Relaxed point defects in BaK4Y6S12 (C2/m)

Each is one defect in a periodic cell, named by the atoms that it adds and removes. Nearby atoms may have rearranged, and its site needn't be the most stable one. Unless it was free, the lattice is the bulk crystal's, which may come from another functional.

P in place of one S atom (Ba3K12PS35Y18, charge -1), relaxed in r2SCAN+rVV10:
69
Lattice="-10.4621 -6.0421 -0.002 -10.4621 6.0421 -0.002 2.3225 0 -14.5643" pbc="T T T"
K -4.641 -4.005 -14.562
K -1.158 -2.006 -14.563
K -8.133 2.033 -14.552
K -1.157 2.009 -14.563
K -8.134 -2.033 -14.55
Ba -18.59 0.003 -14.523
Ba -11.649 0 -14.534
Ba -4.646 0.002 -14.548
S -9.325 -4.027 -12.452
S -12.762 -2.032 -12.462
S -5.802 -1.977 -12.462
P -16.275 -0.002 -12.5
S -9.302 0.004 -12.461
S -12.758 2.032 -12.464
S -5.803 1.983 -12.461
S -9.321 4.028 -12.455
S -2.327 0.004 -12.449
Y -6.941 -4.085 -10.919
Y -10.459 -2.001 -10.869
Y -3.491 -2.015 -10.878
Y -14.005 0.004 -10.921
Y -6.971 0.001 -10.868
Y 0.011 -0.003 -10.869
Y -10.461 2.009 -10.869
Y -3.495 2.016 -10.874
Y -6.942 4.089 -10.917
S -11.622 -4.022 -9.49
S -15.093 -2.033 -9.476
S -8.126 -2.028 -9.506
S -18.626 0.004 -9.456
S -11.638 0.005 -9.486
S -4.647 -0.001 -9.467
S -15.092 2.043 -9.473
S -8.128 2.031 -9.506
S -11.626 4.026 -9.481
K -9.293 -4.018 -7.302
K -12.781 -2.003 -7.305
K -5.821 -2.017 -7.304
K -12.782 2.004 -7.302
K -5.818 2.02 -7.307
K -9.292 4.022 -7.302
S -6.979 -4.015 -5.073
S -10.47 -2.022 -5.071
S -3.493 -2.03 -5.083
S -13.933 -0.002 -5.085
S -6.968 -0.001 -5.093
S 0.012 0 -5.089
S -10.467 2.022 -5.073
S -3.491 2.032 -5.081
S -6.98 4.015 -5.074
Y -11.625 -4.038 -3.688
Y -15.114 -2.005 -3.691
Y -8.14 -2.006 -3.688
Y -18.596 0.001 -3.688
Y -11.619 0.002 -3.684
Y -4.642 0.001 -3.703
Y -15.111 2.007 -3.692
Y -8.138 2.006 -3.688
Y -11.627 4.039 -3.691
S -9.304 -4.031 -2.128
S -12.793 -2.003 -2.112
S -5.811 -2 -2.125
S -16.26 0.002 -2.131
S -9.292 0 -2.11
S -2.326 0 -2.133
S -12.791 2.005 -2.11
S -5.809 2 -2.125
S -9.307 4.032 -2.131
K -6.963 4.006 -0.002

P in place of one S atom (Ba3K12PS35Y18, charge +1), relaxed in r2SCAN+rVV10:
69
Lattice="-10.4621 -6.0421 -0.002 -10.4621 6.0421 -0.002 2.3225 0 -14.5643" pbc="T T T"
Ba -11.635 0 -14.56
K -4.709 -4.048 -14.543
K -4.71 4.05 -14.54
S -9.316 -3.919 -12.48
S -5.73 -1.883 -12.512
S -2.261 -0.002 -12.481
S -5.732 1.881 -12.512
S -9.316 3.918 -12.486
S -12.864 -1.958 -12.409
S -9.314 -0.001 -12.43
S -12.864 1.96 -12.409
P -16.703 0.007 -12.006
Y 0.053 -0.003 -11.04
Y -6.92 -3.613 -10.938
Y -10.51 -1.976 -10.877
Y -3.413 -1.97 -10.853
Y -6.983 0 -10.855
Y -10.507 1.977 -10.879
Y -3.407 1.971 -10.853
Y -6.915 3.619 -10.936
Y -14.041 0.001 -10.729
S -18.068 0.001 -10.195
S -11.515 -4.093 -9.518
S -15.108 -2.154 -9.458
S -4.653 0.004 -9.481
S -15.109 2.153 -9.455
S -11.515 4.09 -9.517
S -8.201 -1.921 -9.406
S -11.68 0.003 -9.434
S -8.2 1.928 -9.41
K -12.781 -2.056 -7.261
K -12.782 2.056 -7.261
K -9.299 -3.993 -7.236
K -5.804 -1.976 -7.236
K -5.805 1.975 -7.234
K -9.301 3.99 -7.238
S -6.99 -4.029 -5.073
S -10.475 -2.037 -5.065
S -3.501 -2.024 -5.058
S -13.941 -0.004 -5.101
S -6.984 -0.003 -5.073
S 0.001 -0.003 -5.083
S -10.473 2.034 -5.065
S -3.5 2.022 -5.059
S -6.992 4.027 -5.073
Y -11.64 -4.038 -3.675
Y -15.118 -1.993 -3.693
Y -8.148 -2.015 -3.685
Y -18.612 0 -3.675
Y -11.629 0 -3.69
Y -4.661 0.001 -3.693
Y -15.116 1.99 -3.694
Y -8.147 2.013 -3.684
Y -11.642 4.035 -3.676
S -9.321 -4.045 -2.088
S -12.799 -1.997 -2.108
S -5.823 -2.046 -2.117
S -16.286 -0.001 -2.085
S -9.28 -0.003 -2.119
S -2.363 -0.002 -2.103
S -12.798 1.995 -2.107
S -5.823 2.044 -2.114
S -9.322 4.044 -2.09
Ba -6.892 0 -0.1
K -13.972 -3.965 -0.009
K -10.457 -1.972 -0.035
Ba -0.094 -0.001 -0.014
K -10.456 1.971 -0.035
K -13.973 3.965 -0.011

P in place of one S atom (Ba3K12PS35Y18, charge +3), loosely relaxed in r2SCAN+rVV10:
69
Lattice="-10.4621 -6.0421 -0.002 -10.4621 6.0421 -0.002 2.3225 0 -14.5643" pbc="T T T"
S -9.43 -3.965 -12.543
S -5.82 -1.872 -12.545
S -2.306 -0.064 -12.5
S -12.826 -2.065 -12.432
S -9.308 -0.019 -12.416
S -12.841 1.867 -12.416
S -5.752 2.012 -12.428
S -9.154 4.011 -12.418
P -16.553 0.407 -11.216
Y -7.348 -3.384 -11.06
Y -3.458 -2.02 -11.018
Y -0.017 -0.036 -11.013
Y -10.55 -1.97 -10.852
Y -6.986 0.085 -10.86
Y -10.464 1.996 -10.912
Y -13.738 -0.221 -10.758
Y -3.422 1.884 -10.82
Y -6.901 3.725 -10.75
S -15.443 1.725 -9.872
S -18.219 0.122 -9.832
S -11.634 4.023 -9.577
S -11.516 -4.109 -9.515
S -4.652 -0.147 -9.509
S -15.023 -2.182 -9.418
S -11.591 0.02 -9.373
S -8.19 1.98 -9.379
S -8.285 -1.776 -9.334
K -9.284 -4.009 -7.216
K -12.738 -2.085 -7.2
K -5.842 -2.01 -7.213
K -5.776 1.939 -7.202
K -12.752 2.045 -7.213
K -9.331 4.031 -7.22
S -6.973 -4.02 -5.079
S -10.446 -2.037 -5.071
S -3.49 -2.027 -5.082
S -13.93 0.01 -5.122
S -6.96 -0.012 -5.087
S 0.017 -0.002 -5.087
S -10.467 2.037 -5.088
S -3.483 2.01 -5.071
S -6.987 4.027 -5.106
Y -11.626 -4.034 -3.701
Y -15.112 -1.992 -3.735
Y -8.129 -2.004 -3.69
Y -18.584 0.001 -3.701
Y -11.612 -0.002 -3.713
Y -4.639 -0.003 -3.703
Y -15.104 1.999 -3.699
Y -8.137 2.012 -3.719
Y -11.627 4.033 -3.695
S -9.298 -4.04 -2.092
S -12.801 -2.01 -2.142
S -5.8 -2.011 -2.102
S -16.266 -0.001 -2.097
S -9.281 0.014 -2.133
S -2.312 -0.011 -2.087
S -12.779 1.99 -2.115
S -5.818 2.039 -2.147
S -9.302 4.048 -2.09
K -6.977 -3.999 -0.056
K -10.491 -1.956 -0.119
Ba -13.922 -0.031 -0.08
Ba -0.039 0.02 -0.108
Ba -6.948 0.051 -0.142
K -3.541 2.028 -0.096
K -6.969 4.016 -0.07
K -10.445 1.988 -0.037
K -13.92 3.954 -0.035

P in place of one S atom (Ba3K12PS35Y18, atomic moments summing to 0.5 μB), relaxed in r2SCAN+rVV10:
69
Lattice="-10.4621 -6.0421 -0.002 -10.4621 6.0421 -0.002 2.3225 0 -14.5643" pbc="T T T"
Ba -11.633 -0.004 -14.558
S -9.311 -4.012 -12.456
S -5.797 -1.977 -12.461
S -9.311 0.002 -12.454
S -2.322 0.001 -12.456
S -5.798 1.968 -12.465
S -9.305 4.015 -12.465
S -12.793 -1.997 -12.444
P -16.299 0.014 -12.449
S -12.803 1.994 -12.445
Y -6.962 -3.955 -10.885
Y -10.468 -2.001 -10.877
Y -3.478 -2.001 -10.865
Y -6.972 -0.003 -10.878
Y 0.013 -0.001 -10.896
Y -10.471 2.001 -10.88
Y -3.477 2.004 -10.872
Y -6.963 3.952 -10.899
Y -13.952 -0.002 -10.809
S -18.539 -0.005 -9.567
S -11.607 -4.029 -9.496
S -15.112 -2.05 -9.476
S -8.144 -1.992 -9.476
S -11.607 0.005 -9.45
S -4.656 0.004 -9.474
S -8.14 2.008 -9.488
S -15.102 2.057 -9.465
S -11.604 4.028 -9.497
K -9.284 -4.041 -7.291
K -12.783 -2.024 -7.278
K -5.815 -2.005 -7.274
K -12.78 2.025 -7.275
K -5.815 2.007 -7.275
K -9.285 4.04 -7.291
S -6.986 -4.021 -5.065
S -10.474 -2.03 -5.07
S -3.5 -2.03 -5.068
S -13.941 -0.004 -5.079
S -6.977 -0.001 -5.083
S 0.005 -0.003 -5.082
S -10.471 2.027 -5.07
S -3.5 2.028 -5.07
S -6.986 4.017 -5.065
Y -11.635 -4.038 -3.688
Y -15.12 -2.007 -3.684
Y -8.147 -2.007 -3.689
Y -18.605 -0.002 -3.682
Y -11.622 0.001 -3.686
Y -4.655 0 -3.699
Y -15.118 2.003 -3.684
Y -8.146 2.007 -3.684
Y -11.635 4.034 -3.687
S -9.314 -4.035 -2.111
S -12.795 -2.004 -2.109
S -5.821 -2.004 -2.115
S -16.276 -0.002 -2.101
S -9.293 -0.003 -2.108
S -2.348 -0.002 -2.125
S -12.795 2.001 -2.106
S -5.819 2 -2.113
S -9.316 4.036 -2.11
K -13.957 -4.014 -0.002
K -6.98 -3.99 -0.018
K -10.462 -2.015 -0.001
Ba -6.965 -0.002 -0.011
Ba -0.065 0.004 -0.02
K -10.46 2.012 -0.005
K -13.959 4.013 -0.003
K -6.976 3.986 -0.012

P in place of one S atom (Ba3K12PS35Y18, charge +2, atomic moments summing to 0.5 μB), relaxed in r2SCAN+rVV10:
69
Lattice="-10.4621 -6.0421 -0.002 -10.4621 6.0421 -0.002 2.3225 0 -14.5643" pbc="T T T"
S -9.279 -3.947 -12.464
S -5.756 -1.9 -12.496
S -2.276 -0.004 -12.482
S -5.751 1.904 -12.496
S -9.265 3.952 -12.47
S -12.856 -1.958 -12.411
S -9.312 -0.002 -12.429
S -12.856 1.952 -12.416
P -16.84 0.01 -11.841
Y 0.004 -0.002 -11.038
Y -6.973 -3.556 -10.873
Y -10.503 -1.985 -10.888
Y -3.428 -1.974 -10.864
Y -6.99 0.007 -10.855
Y -10.493 1.986 -10.893
Y -3.423 1.969 -10.858
Y -6.957 3.565 -10.864
Y -13.89 -0.008 -10.728
S -18.082 0.002 -10.082
S -11.529 -4.088 -9.527
S -15.118 -2.099 -9.504
S -4.658 -0.002 -9.485
S -15.13 2.089 -9.516
S -11.531 4.08 -9.53
S -8.238 -1.878 -9.368
S -11.642 0.008 -9.41
S -8.234 1.893 -9.366
K -9.324 -3.992 -7.211
K -12.789 -2.057 -7.24
K -5.797 -1.985 -7.223
K -5.796 1.979 -7.22
K -12.796 2.056 -7.241
K -9.328 3.99 -7.212
S -6.991 -4.028 -5.075
S -10.477 -2.035 -5.062
S -3.499 -2.022 -5.055
S -13.946 -0.004 -5.096
S -6.978 -0.004 -5.075
S -0.001 -0.004 -5.077
S -10.477 2.031 -5.063
S -3.497 2.019 -5.056
S -6.994 4.025 -5.077
Y -11.64 -4.034 -3.678
Y -15.123 -1.997 -3.695
Y -8.147 -2.012 -3.69
Y -18.607 -0.001 -3.683
Y -11.631 0 -3.69
Y -4.66 0 -3.694
Y -15.119 1.994 -3.693
Y -8.147 2.01 -3.69
Y -11.642 4.03 -3.678
S -9.316 -4.044 -2.084
S -12.802 -2.001 -2.111
S -5.821 -2.034 -2.115
S -16.286 -0.002 -2.084
S -9.282 -0.002 -2.122
S -2.352 -0.002 -2.089
S -12.8 1.997 -2.108
S -5.821 2.032 -2.114
S -9.318 4.043 -2.085
Ba -6.916 0.001 -0.112
Ba -0.099 0.005 -0.092
K -13.967 -3.971 -0.021
K -7.007 -4.014 -0.018
K -10.463 -1.97 -0.048
Ba -13.945 -0.003 -0.03
K -10.46 1.97 -0.046
K -13.964 3.968 -0.019
K -7.006 4.018 -0.017
